Relaxed structures: R-3m RbTbS2(10-14) on P-4m2 Si3Ge(210) [diamond structure (310)]

4 cells of RbTbS2(10-14) on 3 of Si3Ge(210), with [20-2-1] along [1-20]; the film is strained by +1.5% and −3.2% in the plane and +0.7% along its normal. The learned potential PET-MAD placed the film on the substrate, for up to three pairs of terminations. DFT then relaxed up to 6 Å on each side of the interface, with the rest of the substrate held and the rest of the film rigid, and the same atoms of each slab alone.

The interface (39 Ge, 18 H, 28 Rb, 56 S, 117 Si and 28 Tb atoms), relaxed in r2SCAN+rVV10:
286
Lattice="0 8.6493 0 -16.4879 0 0 0 0 57.6" pbc="T T F"
H -14.009 3.709 6.774
H -8.513 3.709 6.774
H -3.017 3.709 6.774
H -12.462 5.462 7.207
H -6.966 5.462 7.207
H -1.47 5.462 7.207
H -15.439 2.549 7.745
H -9.943 2.549 7.745
H -4.447 2.549 7.745
H -15.946 6.645 7.661
H -10.45 6.645 7.661
H -4.954 6.645 7.661
Si -13.495 4.6 7.844
Si -7.999 4.6 7.844
Si -2.503 4.6 7.844
H -11.563 0.759 7.856
H -6.067 0.759 7.856
H -0.571 0.759 7.856
H -12.949 8.232 8.546
H -7.453 8.232 8.546
H -1.957 8.232 8.546
Ge -16.382 1.829 8.698
Ge -10.886 1.829 8.698
Ge -5.39 1.829 8.698
Si -15.097 6.06 8.74
Si -9.601 6.06 8.74
Si -4.105 6.06 8.74
Si -12.395 3.449 9.573
Si -6.899 3.449 9.573
Si -1.403 3.449 9.573
Si -13.799 7.753 9.668
Si -8.303 7.753 9.668
Si -2.807 7.753 9.668
Si -15.093 0.883 10.46
Si -9.597 0.883 10.46
Si -4.101 0.883 10.46
Ge -10.992 5.164 10.452
Ge -5.496 5.164 10.452
Ge 0 5.164 10.452
Si -13.739 2.6 11.312
Si -8.243 2.6 11.312
Si -2.747 2.6 11.312
Si -12.39 6.901 11.335
Si -6.894 6.901 11.335
Si -1.398 6.901 11.335
Ge -11.003 0.002 12.181
Ge -5.507 0.002 12.181
Ge -0.011 0.002 12.181
Si -15.077 4.33 12.186
Si -9.581 4.33 12.186
Si -4.085 4.33 12.186
Si -12.403 1.734 13.047
Si -6.907 1.734 13.047
Si -1.411 1.734 13.047
Si -13.736 6.053 13.06
Si -8.24 6.053 13.06
Si -2.745 6.053 13.06
Ge -10.992 3.46 13.915
Ge -5.496 3.46 13.915
Ge 0 3.46 13.915
Si -15.087 7.784 13.915
Si -9.591 7.784 13.915
Si -4.095 7.784 13.915
Si -13.74 0.865 14.78
Si -8.244 0.865 14.78
Si -2.748 0.865 14.78
Si -12.393 5.19 14.78
Si -6.897 5.19 14.78
Si -1.401 5.19 14.78
Si -15.087 2.595 15.644
Si -9.591 2.595 15.644
Si -4.095 2.595 15.644
Ge -10.992 6.919 15.644
Ge -5.496 6.919 15.644
Ge 0 6.919 15.644
Si -12.393 0 16.509
Si -6.897 0 16.509
Si -1.401 0 16.509
Si -13.74 4.325 16.509
Si -8.244 4.325 16.509
Si -2.748 4.325 16.509
Ge -10.992 1.73 17.374
Ge -5.496 1.73 17.374
Ge 0 1.73 17.374
Si -15.087 6.054 17.374
Si -9.591 6.054 17.374
Si -4.095 6.054 17.374
Si -12.393 3.46 18.239
Si -6.897 3.46 18.239
Si -1.401 3.46 18.239
Si -13.74 7.784 18.239
Si -8.244 7.784 18.239
Si -2.748 7.784 18.239
Si -15.087 0.865 19.104
Si -9.591 0.865 19.104
Si -4.095 0.865 19.104
Ge -10.992 5.19 19.104
Ge -5.496 5.19 19.104
Ge 0 5.19 19.104
Si -13.74 2.595 19.969
Si -8.244 2.595 19.969
Si -2.748 2.595 19.969
Si -12.393 6.919 19.969
Si -6.897 6.919 19.969
Si -1.401 6.919 19.969
Ge -10.992 0 20.834
Ge -5.496 0 20.834
Ge 0 0 20.834
Si -15.087 4.325 20.834
Si -9.591 4.325 20.834
Si -4.095 4.325 20.834
Si -12.393 1.73 21.699
Si -6.897 1.73 21.699
Si -1.401 1.73 21.699
Si -13.74 6.054 21.699
Si -8.244 6.054 21.699
Si -2.748 6.054 21.699
Ge -10.992 3.46 22.564
Ge -5.496 3.46 22.564
Ge 0 3.46 22.564
Si -15.087 7.784 22.564
Si -9.591 7.784 22.564
Si -4.095 7.784 22.564
Si -13.74 0.865 23.429
Si -8.244 0.865 23.429
Si -2.748 0.865 23.429
Si -12.393 5.19 23.429
Si -6.897 5.19 23.429
Si -1.401 5.19 23.429
Si -15.087 2.595 24.294
Si -9.591 2.595 24.294
Si -4.095 2.595 24.294
Ge -10.992 6.919 24.294
Ge -5.496 6.919 24.294
Ge 0 6.919 24.294
Si -6.875 0.003 25.122
Si -8.283 4.345 25.112
Si -2.786 4.348 25.101
Si -12.385 0.008 25.171
Si -1.348 0.02 25.152
Si -13.773 4.343 25.178
Ge -5.541 1.763 26.036
Si -9.619 6.044 26.033
Si -4.1 6.052 26.043
Ge -16.481 1.779 26.102
Ge -11.051 1.795 26.099
Si -15.133 6.044 26.103
Si -6.922 3.575 26.823
Si -1.445 3.572 26.815
Si -8.175 7.724 26.816
Si -2.639 7.717 26.85
Si -13.708 7.767 26.901
Si -12.486 3.569 26.999
Si -3.889 0.842 27.63
Si -9.34 0.88 27.657
Si -14.897 0.902 27.834
Ge -11.016 5.294 27.817
Ge -5.542 5.265 27.783
Ge -0.073 5.209 27.874
Si -2.881 2.757 28.47
Si -8.274 2.764 28.558
Si -7.049 6.895 28.725
Ge -5.799 0.23 28.78
Si -1.613 6.831 28.815
Si -12.509 6.939 28.774
Ge -0.326 0.141 28.95
Ge -11.222 0.26 28.853
Si -13.815 2.764 28.886
Si -4.577 3.985 29.566
Si -9.921 4.094 29.586
Si -6.328 2.31 29.845
Si -15.768 3.908 29.779
Si -1.128 2.193 29.905
Si -11.569 2.386 29.936
Rb -4.348 7.743 31.606
Rb -8.766 7.86 31.646
S -2.244 1.92 31.841
S -10.929 1.869 32.04
S -6.637 1.892 31.996
Rb -12.91 7.959 32.164
Rb -0.367 7.919 32.338
S -14.848 1.867 32.445
Tb -8.784 3.856 32.423
Tb -4.501 3.805 32.497
Tb -0.257 3.75 32.609
Tb -12.942 3.717 32.676
S -6.619 5.505 32.694
S -10.836 5.546 32.806
S -2.428 5.477 32.799
S -14.8 5.602 32.915
S -8.693 3.553 35.131
S -4.555 3.537 35.204
Rb -6.621 1.018 35.323
S -12.78 3.57 35.317
S -0.428 3.586 35.331
Rb -10.735 1.027 35.381
Rb -2.482 1.041 35.375
Tb -10.733 5.445 35.514
Tb -6.617 5.426 35.479
Tb -2.487 5.421 35.52
Rb -14.855 1.078 35.554
Tb -14.864 5.451 35.583
S -8.66 7.232 35.737
S -4.56 7.229 35.73
S -12.788 7.259 35.773
S -0.443 7.258 35.757
S -14.857 5.332 38.272
S -10.735 5.332 38.272
S -6.613 5.332 38.272
S -2.491 5.332 38.272
Rb -12.795 2.841 38.518
Rb -8.673 2.841 38.518
Rb -4.551 2.841 38.518
Rb -0.429 2.841 38.518
Tb -12.796 7.166 38.517
Tb -8.674 7.166 38.517
Tb -4.552 7.166 38.517
Tb -0.43 7.166 38.517
S -14.857 0.35 38.762
S -10.735 0.35 38.762
S -6.613 0.35 38.762
S -2.491 0.35 38.762
S -12.796 7.118 41.288
S -8.674 7.118 41.288
S -4.552 7.118 41.288
S -0.43 7.118 41.288
Tb -14.857 0.303 41.533
Tb -10.735 0.303 41.533
Tb -6.613 0.303 41.533
Tb -2.491 0.303 41.533
Rb -14.856 4.627 41.533
Rb -10.734 4.627 41.533
Rb -6.612 4.627 41.533
Rb -2.49 4.627 41.533
S -12.796 2.136 41.778
S -8.674 2.136 41.778
S -4.552 2.136 41.778
S -0.43 2.136 41.778
S -14.857 0.255 44.303
S -10.735 0.255 44.303
S -6.613 0.255 44.303
S -2.491 0.255 44.303
Tb -12.796 2.088 44.548
Tb -8.674 2.088 44.548
Tb -4.552 2.088 44.548
Tb -0.43 2.088 44.548
Rb -12.795 6.413 44.549
Rb -8.673 6.413 44.549
Rb -4.551 6.413 44.549
Rb -0.429 6.413 44.549
S -14.857 3.922 44.794
S -10.735 3.922 44.794
S -6.613 3.922 44.794
S -2.491 3.922 44.794
S -12.796 2.011 47.323
S -8.674 2.011 47.323
S -4.552 2.011 47.323
S -0.43 2.011 47.323
Tb -14.858 3.805 47.563
Tb -10.736 3.805 47.563
Tb -6.614 3.805 47.563
Tb -2.492 3.805 47.563
Rb -14.854 8.204 47.579
Rb -10.732 8.204 47.579
Rb -6.611 8.204 47.579
Rb -2.489 8.204 47.579
S -12.796 5.677 47.697
S -8.674 5.677 47.697
S -4.552 5.677 47.697
S -0.43 5.677 47.697
S -14.856 3.86 50.316
S -10.734 3.86 50.316
S -6.612 3.86 50.316
S -2.49 3.86 50.316
Tb -12.798 5.739 50.33
Tb -8.676 5.739 50.33
Tb -4.554 5.739 50.33
Tb -0.432 5.739 50.33
Rb -12.792 1.348 50.846
Rb -8.67 1.348 50.846
Rb -4.548 1.348 50.846
Rb -0.426 1.348 50.846
S -14.856 7.419 50.785
S -10.734 7.419 50.785
S -6.612 7.419 50.785
S -2.49 7.419 50.785

The strained slab of R-3m RbTbS2(10-14) alone (28 Rb, 56 S and 28 Tb atoms), relaxed in r2SCAN+rVV10:
112
Lattice="0 8.6493 0 -16.4879 0 0 0 0 32" pbc="T T F"
Rb -12.801 7.908 6.681
Rb -8.678 7.908 6.689
Rb -4.56 7.908 6.671
Rb -0.434 7.909 6.707
S -14.863 1.83 6.755
S -10.741 1.829 6.755
S -6.619 1.83 6.754
S -2.498 1.83 6.754
Tb -12.802 3.523 7.203
Tb -8.68 3.523 7.202
Tb -4.558 3.523 7.202
Tb -0.437 3.523 7.202
S -14.863 5.405 7.212
S -10.741 5.405 7.212
S -6.619 5.405 7.212
S -2.498 5.406 7.212
S -12.802 3.579 9.833
S -8.68 3.579 9.833
S -4.558 3.579 9.833
S -0.437 3.578 9.832
Rb -14.862 1.059 9.972
Rb -10.741 1.059 9.973
Rb -6.618 1.059 9.973
Rb -2.498 1.058 9.972
Tb -14.863 5.456 9.972
Tb -10.741 5.458 9.972
Tb -6.619 5.458 9.971
Tb -2.498 5.457 9.972
S -12.802 7.253 10.204
S -8.68 7.253 10.204
S -4.558 7.253 10.204
S -0.436 7.253 10.204
S -14.863 5.334 12.745
S -10.741 5.334 12.745
S -6.619 5.334 12.745
S -2.497 5.334 12.745
Rb -12.801 2.843 12.99
Rb -8.679 2.843 12.99
Rb -4.557 2.843 12.99
Rb -0.435 2.843 12.99
Tb -12.802 7.168 12.989
Tb -8.68 7.168 12.989
Tb -4.558 7.168 12.989
Tb -0.436 7.168 12.989
S -14.863 0.352 13.235
S -10.741 0.352 13.235
S -6.619 0.352 13.235
S -2.497 0.352 13.235
S -12.802 7.12 15.76
S -8.68 7.12 15.76
S -4.558 7.12 15.76
S -0.436 7.12 15.76
Tb -14.863 0.305 16.005
Tb -10.741 0.305 16.005
Tb -6.619 0.305 16.005
Tb -2.497 0.305 16.005
Rb -14.862 4.629 16.005
Rb -10.74 4.629 16.005
Rb -6.618 4.629 16.005
Rb -2.496 4.629 16.005
S -12.802 2.138 16.25
S -8.68 2.138 16.25
S -4.558 2.138 16.25
S -0.436 2.138 16.25
S -14.863 0.257 18.776
S -10.741 0.257 18.776
S -6.619 0.257 18.776
S -2.497 0.257 18.776
Tb -12.802 2.09 19.02
Tb -8.68 2.09 19.02
Tb -4.558 2.09 19.02
Tb -0.436 2.09 19.02
Rb -12.801 6.415 19.021
Rb -8.679 6.415 19.021
Rb -4.557 6.415 19.021
Rb -0.435 6.415 19.021
S -14.863 3.924 19.266
S -10.741 3.924 19.266
S -6.619 3.924 19.266
S -2.497 3.924 19.266
S -12.802 2.013 21.795
S -8.68 2.013 21.795
S -4.558 2.013 21.795
S -0.436 2.013 21.795
Tb -14.864 3.807 22.035
Tb -10.742 3.807 22.035
Tb -6.62 3.807 22.035
Tb -2.498 3.807 22.035
Rb -14.861 8.205 22.051
Rb -10.739 8.205 22.051
Rb -6.617 8.205 22.051
Rb -2.495 8.205 22.051
S -12.802 5.679 22.169
S -8.68 5.679 22.169
S -4.558 5.679 22.169
S -0.436 5.679 22.169
S -14.862 3.861 24.788
S -10.74 3.861 24.788
S -6.618 3.861 24.788
S -2.496 3.861 24.788
Tb -12.804 5.741 24.802
Tb -8.682 5.741 24.802
Tb -4.56 5.741 24.802
Tb -0.438 5.741 24.802
Rb -12.798 1.349 25.318
Rb -8.676 1.349 25.318
Rb -4.554 1.349 25.318
Rb -0.432 1.349 25.318
S -14.862 7.421 25.258
S -10.74 7.421 25.258
S -6.618 7.421 25.258
S -2.496 7.421 25.258
